Relaxed structures: Fm-3m Cs2TeBr6(111) on P41212 TeO2(110)

2 cells of Cs2TeBr6(111) on 2 of TeO2(110), with [10-1] along [001]; the film is strained by +1.4% and −1.2% in the plane and +0.2% along its normal. The learned potential PET-MAD placed the film on the substrate, for up to three pairs of terminations. DFT then relaxed up to 6 Å on each side of the interface, with the rest of the substrate held and the rest of the film rigid, and the same atoms of each slab alone.

The interface (36 Br, 12 Cs, 96 O and 54 Te atoms), relaxed in r2SCAN+rVV10:
198
Lattice="0 7.6001 0 -13.5083 0 0 0 0 53.76" pbc="T T F"
O -8.707 0.999 7.238
O -1.953 0.999 7.238
Te -13.436 0.448 7.701
Te -6.682 0.448 7.701
Te -10.224 1.982 7.706
Te -3.47 1.982 7.706
O -11.292 0.449 7.97
O -4.538 0.449 7.97
O -13.38 1.951 8.814
O -6.626 1.951 8.814
O -7.098 6.646 8.839
O -0.343 6.646 8.839
O -9.777 2.397 9.517
O -3.023 2.397 9.517
O -10.597 5.323 9.58
O -3.843 5.323 9.58
O -8.072 4.394 10.325
O -1.318 4.394 10.325
O -12.178 3.455 10.667
O -5.424 3.455 10.667
Te -10.144 4.003 10.743
Te -3.39 4.003 10.743
Te -6.894 5.776 10.836
Te -0.14 5.776 10.836
Te -13.394 2.041 10.941
Te -6.64 2.041 10.941
Te -10.146 7.571 11.031
Te -3.392 7.571 11.031
O -12.237 0.549 11.11
O -5.483 0.549 11.11
O -8.149 7.1 11.392
O -1.395 7.1 11.392
O -10.64 6.176 12.24
O -3.886 6.176 12.24
O -9.803 1.386 12.256
O -3.049 1.386 12.256
O -7.152 5.154 12.875
O -0.398 5.154 12.875
O -13.082 2.323 13.016
O -6.328 2.323 13.016
O -8.795 3.311 13.882
O -2.041 3.311 13.882
O -11.467 4.289 13.882
O -4.713 4.289 13.882
Te -6.754 3.8 14.135
Te 0 3.8 14.135
Te -9.977 1.9 14.289
Te -3.223 1.9 14.289
Te -10.286 5.7 14.289
Te -3.531 5.7 14.289
Te -6.754 0 14.443
Te 0 0 14.443
O -8.795 0.489 14.696
O -2.041 0.489 14.696
O -11.467 7.111 14.696
O -4.713 7.111 14.696
O -13.101 1.411 15.625
O -6.347 1.411 15.625
O -7.161 6.189 15.625
O -0.407 6.189 15.625
O -9.724 2.389 16.33
O -2.97 2.389 16.33
O -10.539 5.211 16.33
O -3.784 5.211 16.33
O -12.172 3.311 17.259
O -5.418 3.311 17.259
O -8.09 4.289 17.259
O -1.336 4.289 17.259
Te -10.131 3.8 17.512
Te -3.377 3.8 17.512
Te -13.354 1.9 17.666
Te -6.6 1.9 17.666
Te -6.909 5.7 17.666
Te -0.154 5.7 17.666
Te -10.131 0 17.82
Te -3.377 0 17.82
O -12.172 0.489 18.073
O -5.418 0.489 18.073
O -8.09 7.111 18.073
O -1.336 7.111 18.073
O -9.724 1.411 19.002
O -2.97 1.411 19.002
O -10.539 6.189 19.002
O -3.784 6.189 19.002
O -13.101 2.389 19.707
O -6.347 2.389 19.707
O -7.161 5.211 19.707
O -0.407 5.211 19.707
O -8.795 3.311 20.636
O -2.041 3.311 20.636
O -11.467 4.289 20.636
O -4.713 4.289 20.636
Te -6.754 3.8 20.889
Te 0 3.8 20.889
Te -9.977 1.9 21.043
Te -3.223 1.9 21.043
Te -10.286 5.7 21.043
Te -3.531 5.7 21.043
Te -6.754 0 21.197
Te 0 0 21.197
O -8.795 0.489 21.45
O -2.041 0.489 21.45
O -11.467 7.111 21.45
O -4.713 7.111 21.45
O -7.186 6.115 22.287
O -0.4 6.125 22.316
O -13.108 1.351 22.463
O -6.366 1.351 22.461
O -9.686 2.373 23.099
O -2.93 2.379 23.082
O -10.531 5.168 23.091
O -3.766 5.183 23.081
O -5.375 3.278 24.005
O -1.31 4.279 24.008
O -12.137 3.261 24.1
O -8.051 4.306 24.086
Te -10.119 3.776 24.303
Te -3.365 3.778 24.289
Te -6.892 5.775 24.324
Te -0.176 5.742 24.363
Te -3.351 0.182 24.532
Te -13.363 1.872 24.508
Te -6.604 1.918 24.486
Te -10.088 0.179 24.579
O -8.069 7.213 24.624
O -1.342 7.19 24.644
O -12.189 0.492 24.998
O -5.445 0.52 24.962
O -2.967 1.496 25.73
O -9.68 1.478 25.776
O -10.35 6.229 25.825
O -3.695 6.285 25.796
O -0.537 5.364 26.424
O -7.042 5.497 26.411
O -6.362 2.645 26.541
O -13.278 2.542 26.6
Te -13.501 4.059 27.621
Te -6.664 4.124 27.603
O -11.623 4.565 27.604
Te -4.336 6.635 27.582
Te -10.668 6.262 27.716
O -4.819 4.724 27.783
O -9.182 5.473 28.354
O -2.801 6.539 28.499
Br -12.427 2.228 30.68
Br -5.632 2.242 30.664
Br -12.437 6.102 30.736
Br -9.056 0.415 30.827
Br -2.279 4.112 30.849
Br -5.727 5.968 30.77
Cs -2.208 0.347 30.884
Cs -9.097 4.135 30.951
Te -6.779 0.369 32.277
Te -0.036 4.115 32.306
Br -4.53 0.341 33.84
Cs -11.213 0.34 33.901
Br -1.056 2.216 33.919
Br -7.802 2.288 33.911
Br -11.291 4.132 33.892
Cs -4.486 4.14 33.891
Br -1.092 6.029 33.913
Br -7.857 6.079 33.908
Br -13.414 0.35 37.035
Cs -6.695 0.349 37.026
Br -3.315 2.24 37.026
Br -10.078 2.252 37.02
Cs -13.449 4.149 37.026
Br -6.66 4.15 37.035
Br -10.069 6.04 37.026
Br -3.324 6.052 37.02
Te -11.191 0.348 38.598
Te -4.436 4.148 38.598
Br -8.968 0.343 40.16
Cs -2.176 0.344 40.169
Br -5.554 2.244 40.174
Br -12.315 2.255 40.169
Cs -8.93 4.144 40.169
Br -2.214 4.143 40.16
Br -12.308 6.044 40.174
Br -5.561 6.055 40.169
Cs -11.188 0.347 43.304
Br -4.363 0.346 43.347
Br -7.808 2.248 43.34
Br -1.055 2.244 43.333
Br -11.117 4.146 43.347
Cs -4.434 4.147 43.304
Br -7.809 6.044 43.333
Br -1.054 6.048 43.34
Te -2.156 0.348 44.95
Te -8.911 4.149 44.95
Cs -6.638 0.347 46.318
Cs -13.392 4.147 46.318
Br -13.418 0.349 46.472
Br -10.038 2.229 46.485
Br -3.279 2.277 46.477
Br -6.664 4.149 46.472
Br -3.284 6.029 46.485
Br -10.033 6.077 46.477

The strained slab of Fm-3m Cs2TeBr6(111) alone (36 Br, 12 Cs and 6 Te atoms), relaxed in r2SCAN+rVV10:
54
Lattice="0 7.6001 0 -13.5083 0 0 0 0 28.8" pbc="T T F"
Br -8.969 0.323 6.529
Br -12.35 2.205 6.512
Br -5.595 2.246 6.519
Br -2.217 4.13 6.527
Br -5.598 5.998 6.515
Br -12.352 6.057 6.522
Cs -2.236 0.323 6.678
Cs -8.992 4.122 6.678
Te -6.72 0.321 8.049
Te -13.476 4.126 8.048
Br -4.512 0.316 9.649
Br -11.268 4.12 9.648
Cs -11.195 0.321 9.691
Br -7.816 2.221 9.665
Br -1.069 2.225 9.657
Cs -4.447 4.116 9.692
Br -7.822 6.023 9.662
Br -1.062 6.021 9.668
Br -13.415 0.323 12.837
Cs -6.696 0.322 12.828
Br -10.079 2.225 12.822
Br -3.316 2.213 12.828
Cs -13.45 4.122 12.828
Br -6.661 4.123 12.837
Br -10.07 6.013 12.828
Br -3.325 6.025 12.822
Te -11.191 0.321 14.4
Te -4.437 4.121 14.4
Br -8.969 0.316 15.963
Cs -2.177 0.317 15.971
Br -12.316 2.228 15.971
Br -5.555 2.217 15.976
Cs -8.931 4.117 15.971
Br -2.215 4.116 15.963
Br -12.309 6.017 15.976
Br -5.562 6.028 15.971
Cs -11.189 0.32 19.106
Br -4.364 0.318 19.149
Br -7.809 2.22 19.143
Br -1.056 2.216 19.135
Br -11.118 4.118 19.149
Cs -4.435 4.12 19.106
Br -7.81 6.016 19.135
Br -1.055 6.021 19.143
Te -2.157 0.321 20.752
Te -8.912 4.121 20.752
Cs -6.639 0.32 22.12
Cs -13.393 4.12 22.12
Br -13.419 0.322 22.274
Br -10.039 2.202 22.288
Br -3.28 2.25 22.279
Br -6.665 4.122 22.274
Br -3.285 6.002 22.288
Br -10.034 6.05 22.279

The interface (36 Br, 12 Cs, 96 O and 54 Te atoms), relaxed in r2SCAN+rVV10:
198
Lattice="0 7.6001 0 -13.5083 0 0 0 0 53.76" pbc="T T F"
O -8.369 2.938 7.081
O -1.615 2.938 7.081
Te -9.871 2.231 7.778
Te -3.117 2.231 7.778
Te -7.262 7.58 7.886
Te -0.508 7.58 7.886
O -9.163 0.399 8.083
O -2.409 0.399 8.083
O -13.187 1.213 9.004
O -6.433 1.213 9.004
O -7.305 6.059 8.953
O -0.55 6.059 8.953
O -9.71 2.478 9.686
O -2.956 2.478 9.686
O -10.588 5.314 9.79
O -3.834 5.314 9.79
O -12.237 3.252 10.559
O -5.483 3.252 10.559
O -8.152 4.215 10.812
O -1.398 4.215 10.812
Te -10.238 3.938 10.937
Te -3.483 3.938 10.937
Te -6.966 5.653 11.034
Te -0.212 5.653 11.034
Te -13.419 1.886 11.077
Te -6.665 1.886 11.077
Te -10.203 7.555 11.207
Te -3.449 7.555 11.207
O -8.158 7.076 11.436
O -1.403 7.076 11.436
O -12.25 0.441 11.508
O -5.496 0.441 11.508
O -9.763 1.356 12.426
O -3.009 1.356 12.426
O -10.59 6.146 12.424
O -3.836 6.146 12.424
O -13.097 2.395 13.091
O -6.343 2.395 13.091
O -7.132 5.246 13.134
O -0.378 5.246 13.134
O -8.795 3.311 14.048
O -2.041 3.311 14.048
O -11.467 4.289 14.048
O -4.713 4.289 14.048
Te -6.754 3.8 14.301
Te 0 3.8 14.301
Te -9.977 1.9 14.455
Te -3.223 1.9 14.455
Te -10.286 5.7 14.455
Te -3.531 5.7 14.455
Te -6.754 0 14.61
Te 0 0 14.61
O -8.795 0.489 14.863
O -2.041 0.489 14.863
O -11.467 7.111 14.863
O -4.713 7.111 14.863
O -13.101 1.411 15.791
O -6.347 1.411 15.791
O -7.161 6.189 15.791
O -0.407 6.189 15.791
O -9.724 2.389 16.497
O -2.97 2.389 16.497
O -10.539 5.211 16.497
O -3.784 5.211 16.497
O -12.172 3.311 17.425
O -5.418 3.311 17.425
O -8.09 4.289 17.425
O -1.336 4.289 17.425
Te -10.131 3.8 17.678
Te -3.377 3.8 17.678
Te -13.354 1.9 17.832
Te -6.6 1.9 17.832
Te -6.909 5.7 17.832
Te -0.154 5.7 17.832
Te -10.131 0 17.987
Te -3.377 0 17.987
O -12.172 0.489 18.24
O -5.418 0.489 18.24
O -8.09 7.111 18.24
O -1.336 7.111 18.24
O -9.724 1.411 19.168
O -2.97 1.411 19.168
O -10.539 6.189 19.168
O -3.784 6.189 19.168
O -13.101 2.389 19.874
O -6.347 2.389 19.874
O -7.161 5.211 19.874
O -0.407 5.211 19.874
O -8.795 3.311 20.802
O -2.041 3.311 20.802
O -11.467 4.289 20.802
O -4.713 4.289 20.802
Te -6.754 3.8 21.055
Te 0 3.8 21.055
Te -9.977 1.9 21.209
Te -3.223 1.9 21.209
Te -10.286 5.7 21.209
Te -3.531 5.7 21.209
Te -6.754 0 21.364
Te 0 0 21.364
O -8.795 0.489 21.617
O -2.041 0.489 21.617
O -11.467 7.111 21.617
O -4.713 7.111 21.617
O -13.135 1.442 22.53
O -6.378 1.434 22.541
O -7.165 6.197 22.57
O -0.397 6.202 22.583
O -9.693 2.364 23.243
O -2.937 2.356 23.233
O -10.51 5.174 23.245
O -3.779 5.151 23.236
O -12.125 3.296 24.201
O -8.043 4.253 24.162
O -1.281 4.276 24.165
O -5.378 3.258 24.279
Te -10.08 3.773 24.448
Te -3.336 3.755 24.443
Te -6.579 1.84 24.632
Te -13.31 1.885 24.604
Te -6.871 5.686 24.576
Te -0.135 5.723 24.576
Te -10.053 0.155 24.713
Te -3.317 0.154 24.753
O -5.398 0.412 24.887
O -12.133 0.457 24.875
O -8.057 7.041 25.091
O -1.307 7.099 25.066
O -9.695 1.488 25.89
O -2.968 1.539 25.873
O -10.568 6.278 25.942
O -3.817 6.312 26.028
O -6.338 2.227 26.722
O -13.007 2.378 26.681
O -7.07 4.999 26.654
O -0.479 5.106 26.703
O -4.314 4.051 27.363
Te -6.225 3.764 27.74
O -11.311 4.412 27.715
Te -13.171 3.852 27.782
Te -3.52 5.772 27.839
Te -10.396 6.15 27.847
O -11.706 7.214 28.442
O -5.01 6.342 28.679
Br -2.491 3.603 30.722
Cs -12.398 1.32 30.764
Br -9.124 3.59 30.793
Br -2.325 7.426 30.928
Br -5.767 1.735 31.021
Br -12.51 5.246 31.041
Br -9.081 7.284 30.98
Cs -5.834 5.605 31.313
Te -1.312 5.389 32.442
Te -8.059 1.724 32.461
Br -10.348 1.699 33.954
Br -0.317 3.415 34
Br -0.179 7.259 34.037
Cs -3.595 1.647 34.063
Br -7.055 3.628 34.117
Br -3.515 5.443 34.064
Cs -10.358 5.454 34.085
Br -7.007 7.465 34.158
Cs -8.136 1.66 37.196
Br -1.417 1.66 37.205
Br -11.516 3.551 37.196
Br -4.753 3.562 37.19
Br -8.171 5.46 37.205
Cs -1.382 5.46 37.196
Br -11.507 7.362 37.19
Br -4.762 7.351 37.196
Te -3.64 1.659 38.768
Te -10.395 5.459 38.768
Cs -12.655 1.655 40.339
Br -5.863 1.654 40.331
Br -9.277 3.555 40.344
Br -2.516 3.566 40.339
Br -12.617 5.454 40.331
Cs -5.901 5.455 40.339
Br -9.27 7.366 40.339
Br -2.523 7.355 40.344
Br -10.468 1.656 43.517
Cs -3.643 1.658 43.474
Br -7.022 3.558 43.511
Br -0.267 3.554 43.503
Cs -10.397 5.458 43.474
Br -3.714 5.456 43.517
Br -7.021 7.354 43.503
Br -0.268 7.358 43.511
Te -12.674 1.659 45.12
Te -5.92 5.459 45.12
Cs -8.193 1.657 46.488
Cs -1.438 5.457 46.488
Br -1.413 1.659 46.642
Br -11.552 3.588 46.648
Br -8.167 5.46 46.642
Br -4.798 7.388 46.648
Br -4.793 3.539 46.656
Br -11.547 7.339 46.656
